Relaxed surfaces of Zr6In2N (Fm-3m)

Miller indices refer to the conventional cell with roughly a = 9.0 Å. A slab's termination, or an adsorbate's site, needn't be the most stable one. Unless it was free, the lattice is the bulk crystal's, which may come from another functional.

A (100) slab (4 In, 2 N and 12 Zr atoms), relaxed in RPBE with the first 9 atoms held:
18
Lattice="6.4254 0 0 0 6.4254 0 0 0 21.8351" pbc="T T F"
In 3.213 0 6.324
In 0 3.213 6.324
Zr 3.213 3.213 6.345
Zr 0 0 6.401
N 0 0 8.542
Zr 1.62 1.62 8.542
Zr 4.805 1.62 8.542
Zr 1.62 4.805 8.542
Zr 4.805 4.805 8.542
Zr 0 0 10.798
In 3.213 0 10.852
In 0 3.213 10.852
Zr 3.213 3.213 10.858
Zr 1.649 1.649 13.029
Zr 4.777 1.649 13.029
Zr 1.649 4.777 13.029
Zr 4.777 4.777 13.029
N 3.213 3.213 13.325

A (100) slab (4 In, 2 N and 12 Zr atoms), relaxed in RPBE with the first 9 atoms held:
18
Lattice="6.4254 0 0 0 6.4254 0 0 0 21.8351" pbc="T T F"
N 3.213 3.213 6.059
Zr 1.65 1.65 6.336
Zr 4.776 1.65 6.336
Zr 1.65 4.776 6.336
Zr 4.776 4.776 6.336
Zr 0 0 8.502
In 3.213 0 8.522
In 0 3.213 8.522
Zr 3.213 3.213 8.542
N 0 0 10.741
Zr 1.642 1.642 10.844
Zr 4.783 1.642 10.844
Zr 1.642 4.783 10.844
Zr 4.783 4.783 10.844
Zr 0 0 12.902
In 3.213 0 13.044
In 0 3.213 13.044
Zr 3.213 3.213 13.051

A (100) slab with H added as an adsorbate (1 H, 4 In, 2 N and 12 Zr atoms), relaxed in RPBE with the first 9 atoms held:
19
Lattice="6.4254 0 0 0 6.4254 0 0 0 21.8351" pbc="T T F"
In 3.213 0 6.324
In 0 3.213 6.324
Zr 3.213 3.213 6.345
Zr 0 0 6.401
N 0 0 8.542
Zr 1.62 1.62 8.542
Zr 4.805 1.62 8.542
Zr 1.62 4.805 8.542
Zr 4.805 4.805 8.542
Zr 0 0 10.813
In 3.213 0 10.845
In 0 3.213 10.845
Zr 3.213 3.213 10.853
H 0 0 12.97
Zr 1.649 1.649 13.01
Zr 4.776 1.649 13.01
Zr 1.649 4.776 13.01
Zr 4.776 4.776 13.01
N 3.213 3.213 13.318

A (100) slab with H added as an adsorbate (1 H, 4 In, 2 N and 12 Zr atoms), relaxed in RPBE with the first 9 atoms held:
19
Lattice="6.4254 0 0 0 6.4254 0 0 0 21.8351" pbc="T T F"
In 3.213 0 6.324
In 0 3.213 6.324
Zr 3.213 3.213 6.345
Zr 0 0 6.401
N 0 0 8.542
Zr 1.62 1.62 8.542
Zr 4.805 1.62 8.542
Zr 1.62 4.805 8.542
Zr 4.805 4.805 8.542
Zr 0 0 10.803
In 3.212 0 10.806
In 0 3.213 10.868
Zr 3.214 3.213 10.869
Zr 1.662 1.628 13.02
Zr 4.764 1.629 13.019
Zr 1.661 4.797 13.02
Zr 4.763 4.796 13.019
N 3.212 3.213 13.349
H 3.213 0.001 13.827

A (100) slab with Cl added as an adsorbate (1 Cl, 4 In, 2 N and 12 Zr atoms), relaxed in RPBE with the first 9 atoms held:
19
Lattice="6.4254 0 0 0 6.4254 0 0 0 21.8351" pbc="T T F"
In 3.213 0 6.324
In 0 3.213 6.324
Zr 3.213 3.213 6.345
Zr 0 0 6.401
N 0 0 8.542
Zr 1.62 1.62 8.542
Zr 4.805 1.62 8.542
Zr 1.62 4.805 8.542
Zr 4.805 4.805 8.542
Zr 0.001 0 10.798
In 3.213 0 10.835
In 0 3.213 10.832
Zr 3.212 3.212 10.844
Zr 1.623 1.673 13.003
Zr 4.802 1.672 13.003
Zr 1.624 4.753 13.004
Zr 4.802 4.754 13.004
N 3.213 3.212 13.305
Cl 3.215 0.003 14.655

A (100) slab with Cl added as an adsorbate (1 Cl, 4 In, 2 N and 12 Zr atoms), relaxed in RPBE with the first 9 atoms held:
19
Lattice="6.4254 0 0 0 6.4254 0 0 0 21.8351" pbc="T T F"
In 3.213 0 6.324
In 0 3.213 6.324
Zr 3.213 3.213 6.345
Zr 0 0 6.401
N 0 0 8.542
Zr 1.62 1.62 8.542
Zr 4.805 1.62 8.542
Zr 1.62 4.805 8.542
Zr 4.805 4.805 8.542
Zr 3.212 3.213 10.83
Zr 0.001 6.425 10.786
In 3.213 0 10.897
In 0 3.212 10.897
Zr 1.645 1.644 13.081
Zr 4.782 1.643 13.081
Zr 1.645 4.781 13.08
Zr 4.782 4.781 13.081
N 3.213 3.212 13.273
Cl 0 0 14.698

A (100) slab with Cl added as an adsorbate (1 Cl, 4 In, 2 N and 12 Zr atoms), relaxed in RPBE with the first 9 atoms held:
19
Lattice="6.4254 0 0 0 6.4254 0 0 0 21.8351" pbc="T T F"
In 3.213 0 6.324
In 0 3.213 6.324
Zr 3.213 3.213 6.345
Zr 0 0 6.401
N 0 0 8.542
Zr 1.62 1.62 8.542
Zr 4.805 1.62 8.542
Zr 1.62 4.805 8.542
Zr 4.805 4.805 8.542
Zr 6.4 0 10.808
Zr 3.264 3.213 10.824
In 3.142 0 10.858
In 0.055 3.213 10.87
Zr 4.71 1.671 12.934
Zr 4.71 4.754 12.934
Zr 1.613 1.6 13.183
Zr 1.613 4.825 13.183
N 3.128 3.213 13.28
Cl 1.383 0 15.255

A (100) slab with Cl added as an adsorbate (1 Cl, 4 In, 2 N and 12 Zr atoms), relaxed in RPBE with the first 9 atoms held:
19
Lattice="6.4254 0 0 0 6.4254 0 0 0 21.8351" pbc="T T F"
N 3.213 3.213 6.059
Zr 1.65 1.65 6.336
Zr 4.776 1.65 6.336
Zr 1.65 4.776 6.336
Zr 4.776 4.776 6.336
Zr 0 0 8.502
In 3.213 0 8.522
In 0 3.213 8.522
Zr 3.213 3.213 8.542
Zr 1.631 1.63 10.821
Zr 4.795 1.63 10.82
Zr 1.631 4.794 10.821
Zr 4.795 4.794 10.821
N 0.001 6.424 10.826
In 3.213 0 12.933
In 0 3.212 12.933
Zr 3.213 3.213 12.993
Zr 0 0 13.121
Cl 0.004 6.422 15.531

A (100) slab with CO added as an adsorbate (1 C, 4 In, 2 N, 1 O and 12 Zr atoms), relaxed in RPBE with the first 9 atoms held:
20
Lattice="6.4254 0 0 0 6.4254 0 0 0 21.8351" pbc="T T F"
In 3.213 0 6.324
In 0 3.213 6.324
Zr 3.213 3.213 6.345
Zr 0 0 6.401
N 0 0 8.542
Zr 1.62 1.62 8.542
Zr 4.805 1.62 8.542
Zr 1.62 4.805 8.542
Zr 4.805 4.805 8.542
Zr 0.007 0.001 10.807
In 3.177 0 10.818
In 0.029 3.213 10.838
Zr 3.247 3.212 10.76
Zr 4.754 1.613 12.898
Zr 4.755 4.812 12.898
Zr 1.638 1.598 13.1
Zr 1.639 4.83 13.101
N 3.156 3.213 13.201
C 6.304 0 13.4
O 1.007 0.001 14.343

A (100) slab with CO added as an adsorbate (1 C, 4 In, 2 N, 1 O and 12 Zr atoms), relaxed in RPBE with the first 9 atoms held:
20
Lattice="6.4254 0 0 0 6.4254 0 0 0 21.8351" pbc="T T F"
In 3.213 0 6.324
In 0 3.213 6.324
Zr 3.213 3.213 6.345
Zr 0 0 6.401
N 0 0 8.542
Zr 1.62 1.62 8.542
Zr 4.805 1.62 8.542
Zr 1.62 4.805 8.542
Zr 4.805 4.805 8.542
Zr 3.161 3.21 10.837
Zr 0.044 6.424 10.811
In 3.261 6.423 10.829
In 6.39 3.21 10.909
Zr 1.729 1.615 13.081
Zr 1.73 4.803 13.081
Zr 4.742 1.578 13.201
Zr 4.742 4.84 13.2
N 3.287 3.208 13.268
C 3.132 6.422 13.831
O 4.341 6.421 14.621

A (100) slab with Cl added as an adsorbate (1 Cl, 4 In, 2 N and 12 Zr atoms), relaxed in r2SCAN with the first 9 atoms held:
19
Lattice="6.3684 0 0 0 6.3684 0 0 0 21.7777" pbc="T T F"
Zr 3.184 3.184 6.328
Zr 0 0 6.389
In 3.184 0 6.359
In 0 3.184 6.359
N 0 0 8.525
Zr 1.608 1.608 8.525
Zr 4.76 1.608 8.525
Zr 1.608 4.76 8.525
Zr 4.76 4.76 8.525
Zr 3.183 3.185 10.798
Zr 0.001 6.368 10.756
In 3.185 0 10.864
In 0 3.184 10.864
Zr 1.623 1.623 13.035
Zr 4.746 1.623 13.035
Zr 1.623 4.745 13.034
Zr 4.745 4.745 13.035
N 3.185 3.184 13.211
Cl 0 0 14.6

A (100) slab with Cl added as an adsorbate (1 Cl, 4 In, 2 N and 12 Zr atoms), relaxed in r2SCAN with the first 9 atoms held:
19
Lattice="6.3684 0 0 0 6.3684 0 0 0 21.7777" pbc="T T F"
Zr 3.184 3.184 6.328
Zr 0 0 6.389
In 3.184 0 6.359
In 0 3.184 6.359
N 0 0 8.525
Zr 1.608 1.608 8.525
Zr 4.76 1.608 8.525
Zr 1.608 4.76 8.525
Zr 4.76 4.76 8.525
Zr 0 0 10.772
In 3.183 0.001 10.796
In 0.001 3.184 10.796
Zr 3.184 3.185 10.822
Zr 1.664 1.596 12.962
Zr 4.705 1.595 12.961
Zr 1.665 4.773 12.962
Zr 4.704 4.774 12.961
N 3.185 3.184 13.276
Cl 6.367 3.186 14.531
